Relaxed structures from a DFT study of the aqueous equilibrium [SbCl2(OH)2]⁻ + H2O ⇌ [SbCl2(OH)3]²⁻ + H⁺

They can include metastable forms and fragments. Learned potentials proposed many of the starting structures.

A dissolved species (2 Cl, 3 H, 3 O and 1 Sb atoms, charge -2, singlet), relaxed in B3LYP-D4 in a continuum of water:
9
pbc="F F F"
Sb -0.056 -0.382 -0.482
Cl 2.162 1.384 -1.637
Cl 0.299 -3.196 0.985
O 0.816 0.454 1.165
O -1.066 1.332 -0.996
O -1.732 -0.761 0.627
H 1.593 0.941 0.836
H -0.438 1.877 -1.499
H -1.579 -1.649 1.001

A dissolved species (2 Cl, 3 H, 3 O and 1 Sb atoms, charge -2, singlet), relaxed in B3LYP-D4 in a continuum of water:
9
pbc="F F F"
Sb -0.493 0.523 -0.011
Cl 1.687 2.629 0.481
Cl -0.742 0.076 -3.165
O -1.828 -1.022 0.263
O 0.132 0.211 1.916
O 0.986 -0.728 -0.636
H -1.402 -1.794 0.672
H 0.805 0.897 2.083
H 0.854 -0.793 -1.603
